Relaxed structures from a DFT study of these cases:
- a Si dangling bond (backed by three N) with P in place of the Si near the interface of Si3N4 on the polar faces of GaN
- a Si dangling bond (backed by three N) near the interface of Si3N4 on the polar faces of GaN

They can include metastable forms and reference structures, such as a clean host or a free molecule. Learned potentials proposed many of the starting structures, and made any amorphous part.

A periodic cell (Ga75H20N146PSi49, charge +2), relaxed in r2SCAN:
291
Lattice="11.4786 0 0 -0.4415 11.4701 0 -0.2932 -0.2245 23.9293" pbc="T T T"
N 10.116 1.263 0.443
N 6.924 2.472 0.429
N 0.031 6.651 0.531
N 9.234 4.458 0.692
N 6.18 4.926 0.694
N 1.645 0.438 0.813
N 0.758 3.572 0.84
N 3.044 5.763 0.817
N 5.265 8.088 0.82
N 2.152 8.867 0.803
N 10.511 9.658 0.764
N 4.267 11.084 0.767
N 3.801 2.694 0.871
N 8.293 7.387 0.899
N 7.397 10.474 0.966
Ga 8.783 2.594 1.211
Ga 4.751 6.262 1.286
Ga 1.784 7.037 1.348
Ga 10.13 7.861 1.338
Ga 9.229 11.002 1.319
Ga 6.425 0.177 1.423
Ga 0.381 1.694 1.369
Ga 10.988 4.917 1.431
Ga 0.816 10.185 1.374
Ga 3.311 0.881 1.479
Ga 2.549 4.097 1.474
Ga 7.869 5.6 1.452
Ga 6.987 8.637 1.522
Ga 3.893 9.306 1.481
Ga 5.517 3.225 1.614
N 8.743 2.514 3.193
N 6.512 0.26 3.322
N 0.336 1.757 3.332
N 10.961 4.844 3.338
N 4.822 6.318 3.293
N 1.692 7.096 3.326
N 10.1 7.859 3.292
N 0.802 10.131 3.342
N 9.205 10.954 3.28
N 3.446 0.954 3.408
N 2.562 4.012 3.405
N 7.864 5.57 3.36
N 6.989 8.642 3.42
N 3.905 9.372 3.388
N 5.631 3.263 3.456
Ga 1.649 0.451 4.006
Ga 10.071 1.252 3.978
Ga 7.014 2.012 4.007
Ga 0.79 3.523 4.012
Ga 9.199 4.288 3.968
Ga 6.098 5.08 4.035
Ga 3.031 5.821 3.969
Ga -0.055 6.618 4.018
Ga 8.346 7.362 4.007
Ga 5.223 8.082 4.03
Ga 2.108 8.868 4.016
Ga 10.521 9.655 3.974
Ga 7.45 10.445 3.988
Ga 3.842 2.73 4.085
Ga 4.315 11.165 4.053
N 10.076 1.24 5.931
N 7 1.993 5.935
N 9.202 4.279 5.908
N 3.021 5.815 5.927
N 8.333 7.358 5.937
N 10.516 9.659 5.923
N 7.435 10.431 5.925
N 1.674 0.464 5.96
N 3.886 2.747 6
N 0.801 3.519 5.952
N 6.105 5.046 5.955
N -0.073 6.594 5.953
N 5.219 8.098 5.958
N 2.121 8.885 5.954
N 4.339 11.169 5.978
Ga 6.549 0.212 6.615
Ga 3.432 0.965 6.64
Ga 0.367 1.741 6.631
Ga 8.76 2.505 6.6
Ga 5.662 3.257 6.606
Ga 2.563 4.041 6.617
Ga 10.97 4.8 6.591
Ga 7.879 5.566 6.564
Ga 4.774 6.313 6.609
Ga 1.708 7.094 6.594
Ga 10.095 7.889 6.602
Ga 6.992 8.634 6.569
Ga 3.888 9.373 6.606
Ga 0.797 10.155 6.628
Ga 9.203 10.924 6.603
N 8.754 2.504 8.537
N 5.662 3.244 8.543
N 10.985 4.797 8.535
N 7.876 5.572 8.492
N 4.783 6.296 8.543
N 1.715 7.093 8.528
N 10.104 7.911 8.542
N 6.991 8.635 8.505
N 3.889 9.362 8.538
N 6.541 0.2 8.558
N 3.44 0.969 8.58
N 0.382 1.733 8.593
N 2.571 4.027 8.562
N 0.811 10.153 8.588
N 9.207 10.917 8.556
Ga 9.201 4.309 9.135
Ga -0.058 6.607 9.14
Ga 8.33 7.362 9.122
Ga 5.231 8.09 9.145
Ga 10.081 1.232 9.202
Ga 6.988 1.985 9.198
Ga 3.891 2.756 9.226
Ga 0.826 3.52 9.249
Ga 6.125 5.025 9.163
Ga 3.008 5.808 9.21
Ga 2.13 8.864 9.226
Ga 7.44 10.401 9.192
Ga 4.312 11.143 9.186
Ga 1.699 0.446 9.292
Ga 10.539 9.685 9.286
N 8.343 7.379 11.033
N 10.062 1.244 11.137
N 9.197 4.341 11.053
N 6.141 4.987 11.107
N -0.059 6.637 11.056
N 5.245 8.049 11.076
N 4.276 11.094 11.115
N 6.992 1.962 11.158
N 3.894 2.76 11.176
N 0.826 3.529 11.241
N 3.004 5.803 11.151
N 2.146 8.835 11.179
N 7.429 10.395 11.153
N 1.716 0.431 11.269
N 10.553 9.744 11.313
Ga 6.476 0.155 11.718
Ga 8.773 2.565 11.704
Ga 10.96 4.87 11.658
Ga 7.871 5.625 11.719
Ga 4.797 6.252 11.711
Ga 10.092 7.899 11.734
Ga 6.998 8.588 11.707
Ga 5.668 3.22 11.781
Ga 1.674 7.053 11.821
Ga 3.932 9.282 11.757
Ga 3.489 0.966 11.87
Ga 0.349 1.714 11.86
Ga 2.602 4.054 11.935
Ga 9.126 11.001 11.873
Ga 0.929 10.105 12.013
H 0.212 1.519 13.399
N 6.106 -0.019 13.55
H 3.775 1.12 13.451
N 8.95 2.943 13.556
N 10.799 5.193 13.59
N 8.086 5.769 13.632
N 5.015 6.093 13.605
N 10.003 7.815 13.631
N 6.987 8.276 13.597
N 1.408 7.122 13.745
N 4.064 8.674 13.748
N 2.956 4.261 13.813
N 9.032 -0.016 13.934
N 5.584 3.126 13.87
H -0.007 4.53 14.005
N 1.577 9.815 13.964
H 6.557 3.374 14.091
Si 9.153 4.566 14.085
Si 8.406 7.411 14.147
H 4.271 9.612 14.126
Si 5.5 7.6 14.197
Si -0.212 6.83 14.267
Si 4.564 4.639 14.362
H 0.45 2.66 14.463
Si 2.39 8.331 14.484
H 9.331 10.956 14.48
Si 5.601 1.316 14.572
Si 6.966 11.159 14.617
Si 8.838 1.704 14.715
N 0.557 3.393 15.17
N 7.258 1.357 15.283
Si 2.183 3.89 15.282
Si 0.909 10.6 15.258
N 1.535 0.806 15.541
N 10.682 10.642 15.682
N 9.205 4.322 15.754
N 4.663 0.444 15.915
N 10.096 1.827 15.922
N 3.379 2.729 15.874
N 5.7 7.629 15.911
N 8.477 7.842 15.858
N 6.596 10.154 15.927
N -0.378 6.773 16.022
N 4.724 4.821 16.099
Si 10.612 3.452 16.18
N 2.815 8.028 16.179
Si -0.097 0.801 16.288
Si 3.038 1.167 16.309
H 9.044 5.116 16.359
N 1.967 5.232 16.426
Si 7.046 8.567 16.437
Si 9.812 7.568 16.896
Si 4.387 7.909 16.909
N 1.301 10.022 16.902
Si 5.276 10.841 16.908
H 6.43 2.032 17.047
Si 4.56 3.329 16.991
Si 3.467 5.376 17.218
Si 0.509 5.738 17.158
Si -0.352 10.186 17.297
N 4.263 9.56 17.549
N 11.07 4.197 17.628
Si 2.521 9.153 17.597
N 5.727 2.348 17.725
H 6.807 6.003 17.866
N 10.315 8.9 17.941
N -0.132 0.305 18.014
N 2.655 1.343 17.98
N 9.397 6.421 18.098
N 4.083 6.681 18.12
N 6.88 0.094 18.165
N 3.539 3.99 18.232
N 7.1 8.738 18.156
H 2.088 0.607 18.377
H 8.78 2.123 18.6
N 0.61 6.73 18.6
Si 7.934 5.981 18.812
Si 7.391 10.334 18.869
Si 2.683 2.741 18.968
Si 5.967 1.247 19.126
N 9.639 2.19 19.143
Si 10.081 3.868 19.069
N 2.115 8.835 19.334
Si 10.369 0.668 19.414
N 8.367 4.429 19.407
Si 10.569 6.503 19.375
N 8.988 10.652 19.509
Si 10.122 9.283 19.637
Si 6.501 8.11 19.714
Si 4.279 6.266 19.842
Si 1.613 7.256 19.94
N 4.987 -0.031 19.956
N 1.264 3.018 19.957
N 10.927 4.974 20.094
N 3.722 2.376 20.287
N 5.436 4.899 20.254
N 2.57 5.844 20.288
N 7.492 6.847 20.268
N 9.902 7.762 20.324
N 4.9 7.909 20.29
N 6.633 9.746 20.307
N 6.398 2.455 20.363
Si 7.097 4.027 20.442
N 2.151 0.306 20.519
Si 1.12 4.648 20.61
N -0.021 9.875 20.6
Si 1.719 10.048 20.571
Si 3.775 0.755 20.802
Si 4.929 3.357 20.802
Si 4.783 9.721 20.784
Si 1.139 1.592 21.047
N 11 0.927 21.146
H -0.381 10.681 21.124
Si 8.692 7.375 21.464
H 0.173 8.234 21.523
N 0.707 7.365 21.567
N 3.14 9.833 21.664
Si 7.263 10.084 21.896
N 8.369 0.282 22.113
H 7.541 0.863 22.267
N 7.401 4.08 22.282
N 0.78 4.83 22.327
N 8.207 8.746 22.328
N 9.531 6.009 22.357
N 5.531 10.131 22.402
N 4.052 0.87 22.496
Si 9.811 1.255 22.473
N 1.704 2.308 22.542
N 10.158 3.025 22.529
N 4.775 3.418 22.548
Si -0.157 6.24 22.638
Si 9.05 4.385 22.852
Si 4.028 10.764 22.93
Si 0.408 3.355 23.049
Si 3.418 2.317 23.077
P 6.195 3.61 23.356
H 5.012 7.971 23.732
H 1.912 8.634 23.71
H 10.144 9.413 23.671
H 7.953 7.311 23.816
H 6.961 10.126 23.904

A periodic cell (Ga75H20N146PSi49, charge -1, net moment 1 μB), relaxed in r2SCAN:
291
Lattice="11.4786 0 0 -0.4415 11.4701 0 -0.2932 -0.2245 23.9293" pbc="T T T"
H 7.242 10.397 0.035
N 10.125 1.309 0.478
N 0.038 6.648 0.536
N 9.244 4.361 0.629
N 1.689 0.473 0.848
N 3.924 2.736 0.847
N 6.087 5.007 0.78
N 2.167 8.879 0.841
N 10.534 9.674 0.785
N 4.303 11.107 0.794
N 7.005 1.974 0.855
N 3.089 5.806 0.919
N 8.318 7.364 0.908
N 5.276 8.113 0.906
N 0.952 3.626 0.964
N 7.42 10.428 1.028
Ga 0.397 1.734 1.333
Ga 8.749 2.504 1.269
Ga 10.139 7.864 1.335
Ga 9.228 11.039 1.297
Ga 3.384 0.937 1.447
Ga 5.737 3.198 1.427
Ga 11.003 4.865 1.408
Ga 7.881 5.543 1.35
Ga 1.79 7.046 1.368
Ga 0.841 10.219 1.379
Ga 6.525 0.29 1.472
Ga 4.773 6.315 1.451
Ga 7.019 8.633 1.545
Ga 3.919 9.36 1.501
Ga 2.714 4.11 1.563
N 0.364 1.769 3.34
N 8.802 2.526 3.299
N 10.981 4.849 3.339
N 7.891 5.56 3.318
N 10.115 7.869 3.304
N 9.226 10.964 3.3
N 6.534 0.211 3.428
N 3.481 0.976 3.41
N 5.672 3.283 3.397
N 4.83 6.352 3.42
N 1.699 7.11 3.362
N 3.911 9.385 3.423
N 0.819 10.149 3.36
N 2.619 4.029 3.486
N 7.013 8.634 3.458
Ga 1.684 0.479 3.977
Ga 10.102 1.261 3.99
Ga 7.026 2.014 3.966
Ga 0.822 3.531 3.993
Ga 9.217 4.291 3.968
Ga 6.129 5.056 4.009
Ga 3.041 5.844 4.01
Ga -0.049 6.62 4.009
Ga 8.356 7.34 3.984
Ga 2.12 8.886 4.02
Ga 10.531 9.671 3.964
Ga 7.468 10.446 4.003
Ga 3.933 2.746 4.062
Ga 5.243 8.117 4.064
Ga 4.342 11.178 4.061
N 7.008 2.003 5.944
N 9.214 4.297 5.931
N 8.341 7.359 5.94
N 10.525 9.666 5.933
N 1.686 0.478 5.962
N 10.095 1.242 5.963
N 3.908 2.757 6.008
N 0.81 3.531 5.959
N 6.12 5.054 5.962
N 3.021 5.834 5.973
N -0.069 6.602 5.962
N 5.227 8.121 6.001
N 2.124 8.897 5.974
N 7.454 10.431 5.962
N 4.338 11.178 6.008
Ga 6.558 0.225 6.597
Ga 3.441 0.981 6.628
Ga 0.379 1.752 6.621
Ga 8.764 2.513 6.581
Ga 5.681 3.265 6.596
Ga 2.575 4.044 6.6
Ga 10.977 4.808 6.586
Ga 7.886 5.573 6.561
Ga 4.789 6.322 6.599
Ga 1.704 7.11 6.597
Ga 10.096 7.896 6.59
Ga 7.007 8.642 6.571
Ga 3.888 9.39 6.613
Ga 0.802 10.173 6.616
Ga 9.214 10.931 6.607
N 8.749 2.513 8.539
N 5.659 3.255 8.549
N 10.979 4.808 8.544
N 7.87 5.583 8.501
N 4.778 6.306 8.549
N 1.699 7.11 8.54
N 10.093 7.923 8.546
N 6.987 8.642 8.518
N 6.537 0.209 8.563
N 3.433 0.983 8.583
N 0.378 1.745 8.6
N 2.564 4.037 8.563
N 3.876 9.373 8.554
N 0.802 10.167 8.593
N 9.203 10.925 8.572
Ga 9.192 4.316 9.126
Ga -0.072 6.62 9.138
Ga 8.322 7.371 9.121
Ga 5.222 8.101 9.137
Ga 10.074 1.244 9.194
Ga 6.983 1.994 9.187
Ga 3.886 2.769 9.212
Ga 0.819 3.532 9.24
Ga 6.118 5.035 9.155
Ga 2.998 5.821 9.194
Ga 2.117 8.879 9.226
Ga 7.433 10.411 9.186
Ga 4.306 11.157 9.173
Ga 1.693 0.46 9.284
Ga 10.531 9.695 9.284
N 8.32 7.389 11.037
N 10.043 1.255 11.137
N 9.173 4.351 11.052
N 6.118 4.999 11.104
N 2.976 5.822 11.139
N -0.091 6.652 11.058
N 5.221 8.065 11.073
N 4.256 11.108 11.108
N 6.973 1.972 11.157
N 3.875 2.773 11.167
N 0.801 3.542 11.24
N 2.117 8.85 11.184
N 7.41 10.403 11.155
N 1.699 0.444 11.268
N 10.53 9.755 11.321
Ga 6.456 0.164 11.711
Ga 8.752 2.575 11.698
Ga 10.933 4.884 11.651
Ga 7.845 5.635 11.714
Ga 4.771 6.268 11.692
Ga 10.061 7.912 11.744
Ga 6.973 8.598 11.706
Ga 3.906 9.298 11.75
Ga 5.647 3.231 11.774
Ga 1.641 7.066 11.818
Ga 3.473 0.98 11.854
Ga 0.33 1.724 11.85
Ga 2.578 4.068 11.913
Ga 9.103 11.012 11.871
Ga 0.9 10.122 12.017
H 3.768 1.134 13.44
H 0.188 1.508 13.387
N 6.071 -0.022 13.536
N 8.92 2.952 13.555
N 10.749 5.212 13.58
N 8.036 5.772 13.631
N 4.974 6.114 13.582
N 9.941 7.829 13.642
N 6.941 8.282 13.593
N 1.34 7.145 13.737
N 4.006 8.695 13.733
N 2.916 4.288 13.781
N 8.992 -0.007 13.932
N 5.544 3.137 13.851
H -0.054 4.549 13.994
N 1.502 9.838 13.963
H 6.513 3.379 14.09
Si 9.111 4.578 14.082
H 4.212 9.628 14.125
Si 8.348 7.413 14.163
Si 5.443 7.62 14.188
Si 4.521 4.659 14.335
Si -0.275 6.844 14.277
H 0.418 2.65 14.416
Si 2.322 8.357 14.474
H 9.289 10.968 14.487
Si 5.536 1.307 14.557
Si 6.921 11.156 14.616
Si 8.787 1.708 14.708
N 0.515 3.398 15.108
Si 2.14 3.904 15.247
N 7.209 1.359 15.265
Si 0.825 10.595 15.273
N 1.461 0.8 15.545
N 9.181 4.333 15.75
N 10.595 10.65 15.688
N 3.317 2.721 15.81
N 4.598 0.424 15.872
N 10.042 1.841 15.93
N 5.62 7.643 15.896
N 8.401 7.806 15.878
N 6.549 10.143 15.913
N 11.014 6.761 16.028
Si 10.594 3.46 16.135
N 4.67 4.831 16.057
N 2.722 8.068 16.145
Si -0.159 0.801 16.303
Si 2.979 1.171 16.294
H 9 5.101 16.385
N 1.921 5.263 16.368
Si 6.975 8.553 16.458
Si 4.499 3.335 16.931
Si 4.291 7.93 16.879
N 1.193 10.012 16.91
Si 5.222 10.834 16.899
H 6.382 2.032 17.017
Si 9.71 7.514 16.954
Si 0.489 5.776 17.142
Si 3.417 5.39 17.191
Si -0.462 10.178 17.309
N 4.177 9.574 17.502
N 5.626 2.314 17.642
N -0.376 4.152 17.588
Si 2.445 9.177 17.607
H 6.767 5.824 17.914
N -0.232 0.325 18.015
N 2.595 1.345 17.957
N 10.209 8.89 17.953
N 3.464 3.984 18.142
N 3.96 6.728 18.068
N 6.77 0.067 18.16
N 9.305 6.347 18.152
N 7.025 8.722 18.164
H 8.968 2.043 18.288
H 2.042 0.613 18.376
N 0.53 6.789 18.561
Si 7.827 5.792 18.932
Si 7.299 10.318 18.899
Si 2.774 2.719 18.986
Si 10.158 3.929 19.019
Si 5.751 1.221 19.095
N 9.443 2.123 19.199
N 2.045 8.893 19.344
N 8.476 4.286 19.376
Si 10.523 6.489 19.385
Si 10.343 0.611 19.487
N 8.928 10.632 19.524
Si 6.468 8.059 19.746
Si 10.055 9.267 19.671
Si 4.18 6.293 19.812
N 4.908 -0.174 19.94
Si 1.521 7.323 19.934
N 4.071 2.271 20.036
N 1.44 3.067 20.034
N 5.217 5.028 20.106
N 11.018 4.958 20.078
N 6.509 2.335 20.205
N 2.474 5.929 20.225
Si 8.065 2.909 20.314
N 7.46 6.79 20.296
N 9.867 7.74 20.344
N 4.833 7.928 20.252
N 6.631 9.689 20.347
N 2.155 0.377 20.574
Si 1.223 4.702 20.645
N -0.071 9.938 20.588
Si 1.698 10.109 20.619
Si 5.18 3.477 20.658
Si 3.822 0.753 20.815
Si 4.743 9.676 20.819
N 10.958 1.048 21.1
Si 1.146 1.67 21.117
H -0.453 10.706 21.152
Si 8.665 7.27 21.491
H 0.093 8.263 21.548
N 0.657 7.418 21.568
N 3.091 9.855 21.727
N 8.474 2.893 21.944
Si 7.265 10.009 21.95
N 8.387 0.164 22.183
N 9.571 5.883 22.318
H 7.56 0.712 22.443
Si 9.687 1.505 22.446
N 4.738 3.589 22.395
N 0.96 4.926 22.364
N 8.184 8.634 22.358
N 5.51 10.057 22.425
N 4.204 0.927 22.471
N 1.896 2.347 22.56
Si -0.129 6.23 22.649
N 10.665 3.031 22.736
Si 9.333 4.147 22.783
P 5.599 4.965 22.949
Si 3.604 2.406 23.047
Si 4.063 10.794 22.969
Si 0.738 3.441 23.173
H 1.941 8.657 23.747
H 10.174 9.435 23.692
H 7.972 7.357 23.831
H 5.011 7.927 23.813

A periodic cell (Ga75H20N146PSi49), relaxed in r2SCAN:
291
Lattice="11.4786 0 0 -0.4415 11.4701 0 -0.2932 -0.2245 23.9293" pbc="T T T"
H 7.25 10.398 0.027
N 10.12 1.311 0.474
N 0.041 6.648 0.536
N 9.245 4.364 0.629
N 6.1 4.975 0.737
N 1.688 0.471 0.832
N 6.997 1.986 0.844
N 2.172 8.875 0.832
N 10.536 9.675 0.778
N 4.304 11.105 0.789
N 3.913 2.727 0.855
N 3.097 5.796 0.877
N 8.321 7.372 0.902
N 5.286 8.107 0.885
N 0.947 3.625 0.955
N 7.422 10.433 1.021
Ga 0.397 1.73 1.335
Ga 8.749 2.503 1.278
Ga 10.149 7.87 1.338
Ga 9.232 11.038 1.3
Ga 11.008 4.868 1.412
Ga 7.923 5.562 1.375
Ga 4.75 6.334 1.449
Ga 1.795 7.043 1.361
Ga 0.842 10.216 1.375
Ga 6.529 0.289 1.469
Ga 3.375 0.916 1.464
Ga 5.708 3.149 1.486
Ga 7.025 8.64 1.545
Ga 3.921 9.36 1.498
Ga 2.703 4.113 1.564
N 0.366 1.766 3.335
N 8.8 2.524 3.296
N 10.981 4.848 3.337
N 7.89 5.558 3.317
N 1.707 7.103 3.35
N 10.119 7.867 3.301
N 9.228 10.963 3.296
N 6.536 0.212 3.421
N 3.482 0.971 3.413
N 5.669 3.28 3.414
N 4.837 6.344 3.396
N 3.916 9.38 3.415
N 0.822 10.146 3.353
N 2.619 4.029 3.479
N 7.016 8.633 3.452
Ga 1.682 0.474 3.987
Ga 10.105 1.258 3.994
Ga 7.032 2.006 3.985
Ga 0.821 3.528 3.998
Ga 9.222 4.286 3.976
Ga 6.131 5.056 4.021
Ga 3.042 5.841 4.018
Ga -0.043 6.619 4.01
Ga 8.361 7.345 3.99
Ga 2.122 8.882 4.018
Ga 10.534 9.671 3.967
Ga 7.47 10.447 4.006
Ga 3.921 2.742 4.076
Ga 5.248 8.116 4.063
Ga 4.347 11.174 4.065
N 7.009 2.001 5.949
N 9.214 4.296 5.93
N 8.342 7.357 5.938
N 10.527 9.665 5.93
N 1.687 0.476 5.962
N 10.096 1.242 5.961
N 3.907 2.756 6.011
N 0.811 3.53 5.958
N 6.121 5.054 5.961
N 3.026 5.832 5.969
N -0.066 6.601 5.958
N 5.228 8.116 5.993
N 2.126 8.895 5.967
N 7.455 10.43 5.959
N 4.34 11.175 6.006
Ga 6.559 0.221 6.605
Ga 3.442 0.977 6.634
Ga 0.379 1.751 6.627
Ga 8.767 2.511 6.588
Ga 5.68 3.263 6.603
Ga 2.575 4.043 6.608
Ga 10.979 4.807 6.589
Ga 7.889 5.573 6.566
Ga 4.79 6.321 6.607
Ga 1.706 7.109 6.6
Ga 10.099 7.895 6.592
Ga 7.008 8.641 6.573
Ga 3.889 9.387 6.614
Ga 0.804 10.17 6.62
Ga 9.216 10.929 6.61
N 8.75 2.513 8.541
N 10.98 4.808 8.543
N 7.871 5.582 8.501
N 1.701 7.109 8.539
N 10.095 7.922 8.544
N 6.987 8.641 8.516
N 6.537 0.208 8.565
N 3.433 0.982 8.584
N 0.379 1.744 8.601
N 5.66 3.254 8.55
N 2.565 4.037 8.564
N 4.779 6.305 8.55
N 3.878 9.371 8.552
N 0.804 10.167 8.593
N 9.205 10.925 8.571
Ga 9.193 4.316 9.13
Ga -0.071 6.619 9.14
Ga 8.323 7.371 9.123
Ga 5.223 8.101 9.14
Ga 10.075 1.242 9.198
Ga 6.984 1.993 9.191
Ga 3.887 2.768 9.216
Ga 0.819 3.532 9.244
Ga 6.119 5.034 9.159
Ga 2.998 5.821 9.198
Ga 2.118 8.878 9.228
Ga 7.434 10.41 9.188
Ga 4.306 11.155 9.176
Ga 1.694 0.459 9.288
Ga 10.532 9.694 9.285
N 8.321 7.39 11.037
N 10.044 1.255 11.139
N 9.173 4.351 11.053
N 6.118 4.999 11.105
N 2.976 5.821 11.141
N -0.09 6.652 11.058
N 5.221 8.065 11.074
N 4.255 11.107 11.108
N 6.974 1.971 11.158
N 3.876 2.773 11.17
N 0.801 3.542 11.241
N 2.118 8.85 11.185
N 7.411 10.403 11.154
N 1.701 0.445 11.272
N 10.531 9.756 11.32
Ga 6.458 0.163 11.71
Ga 8.753 2.575 11.701
Ga 10.933 4.884 11.653
Ga 7.845 5.635 11.714
Ga 4.771 6.267 11.694
Ga 10.062 7.913 11.742
Ga 6.973 8.598 11.707
Ga 5.649 3.232 11.776
Ga 1.642 7.066 11.819
Ga 3.906 9.298 11.751
Ga 3.476 0.981 11.854
Ga 0.33 1.725 11.854
Ga 2.578 4.069 11.915
Ga 9.104 11.012 11.871
Ga 0.9 10.122 12.017
H 3.792 1.142 13.445
H 0.187 1.512 13.39
N 6.069 -0.029 13.534
N 8.916 2.954 13.558
N 10.748 5.214 13.581
N 8.035 5.775 13.63
N 4.973 6.112 13.584
N 9.941 7.832 13.64
N 6.939 8.283 13.594
N 1.341 7.147 13.738
N 4.005 8.694 13.735
N 2.916 4.285 13.785
N 8.988 -0.004 13.934
N 5.543 3.137 13.851
H -0.054 4.552 13.994
N 1.501 9.841 13.964
H 6.512 3.377 14.093
Si 9.109 4.58 14.081
H 4.214 9.628 14.123
Si 8.348 7.415 14.158
Si 5.442 7.619 14.187
Si 4.523 4.657 14.336
Si -0.276 6.847 14.273
H 0.414 2.655 14.415
Si 5.525 1.303 14.544
Si 2.321 8.36 14.473
H 9.285 10.97 14.487
Si 6.918 11.156 14.613
Si 8.78 1.71 14.709
N 0.512 3.399 15.112
Si 2.137 3.904 15.248
N 7.199 1.358 15.264
Si 0.823 10.6 15.272
N 1.457 0.805 15.549
N 10.592 10.655 15.69
N 3.314 2.721 15.819
N 9.177 4.339 15.75
N 4.592 0.422 15.873
N 10.034 1.846 15.935
N 5.618 7.639 15.896
N 8.401 7.809 15.874
N 6.545 10.139 15.91
N -0.463 6.766 16.027
Si 10.589 3.464 16.134
N 4.674 4.827 16.061
N 2.721 8.073 16.148
Si -0.164 0.807 16.301
Si 2.975 1.17 16.298
H 8.999 5.111 16.38
N 1.922 5.263 16.372
Si 6.974 8.55 16.452
Si 4.495 3.332 16.934
Si 9.711 7.521 16.947
Si 4.29 7.933 16.877
N 1.194 10.021 16.913
Si 5.218 10.828 16.886
H 6.367 2.022 17.005
Si 0.489 5.781 17.138
Si 3.419 5.391 17.189
Si -0.462 10.185 17.308
N 4.179 9.575 17.51
N 5.621 2.304 17.647
N -0.379 4.158 17.588
Si 2.444 9.182 17.602
H 6.753 5.83 17.923
N -0.237 0.331 18.019
N 2.594 1.349 17.965
N 10.21 8.895 17.953
N 6.791 0.058 18.148
N 9.3 6.357 18.147
N 3.96 6.73 18.069
N 3.47 3.991 18.153
N 7.027 8.714 18.163
H 8.964 2.047 18.292
H 2.031 0.62 18.376
N 0.525 6.794 18.561
Si 7.829 5.804 18.924
Si 7.31 10.307 18.891
Si 2.75 2.732 18.984
Si 10.154 3.936 19.013
Si 5.793 1.196 19.072
N 9.433 2.127 19.206
N 2.045 8.898 19.344
N 8.469 4.292 19.366
Si 10.516 6.499 19.378
Si 10.337 0.612 19.487
N 8.928 10.631 19.531
Si 6.465 8.058 19.742
Si 10.059 9.272 19.668
Si 4.16 6.312 19.806
N 4.917 -0.146 19.933
Si 1.512 7.332 19.932
N 1.402 3.072 20.023
N 4.012 2.315 20.083
N 11.001 4.97 20.079
N 6.495 2.347 20.195
N 5.198 5.056 20.15
N 2.462 5.936 20.226
Si 8.061 2.92 20.306
N 7.455 6.789 20.3
N 9.865 7.747 20.344
N 4.829 7.936 20.256
N 6.626 9.693 20.34
N 2.155 0.384 20.579
Si 5.165 3.484 20.594
Si 1.203 4.71 20.636
N -0.07 9.942 20.589
Si 1.696 10.115 20.613
Si 3.821 0.772 20.807
Si 4.746 9.686 20.809
N 10.95 1.046 21.105
Si 1.135 1.673 21.104
H -0.454 10.705 21.157
Si 8.665 7.279 21.487
N 0.655 7.428 21.574
H 0.093 8.275 21.555
N 3.098 9.869 21.717
Si 7.264 10.014 21.942
N 8.445 2.924 21.95
N 8.377 0.176 22.177
N 9.567 5.893 22.323
H 7.549 0.718 22.445
N 4.766 3.572 22.424
N 0.95 4.93 22.358
N 8.177 8.638 22.359
N 5.513 10.061 22.419
N 4.22 0.931 22.469
Si 9.681 1.499 22.453
N 1.896 2.361 22.551
Si -0.131 6.24 22.648
N 10.655 3.032 22.723
Si 9.339 4.16 22.778
P 5.836 4.636 23.001
Si 4.065 10.79 22.965
Si 3.567 2.36 23.069
Si 0.727 3.45 23.167
H 1.943 8.655 23.739
H 10.175 9.435 23.686
H 7.982 7.367 23.824
H 5.022 7.961 23.795
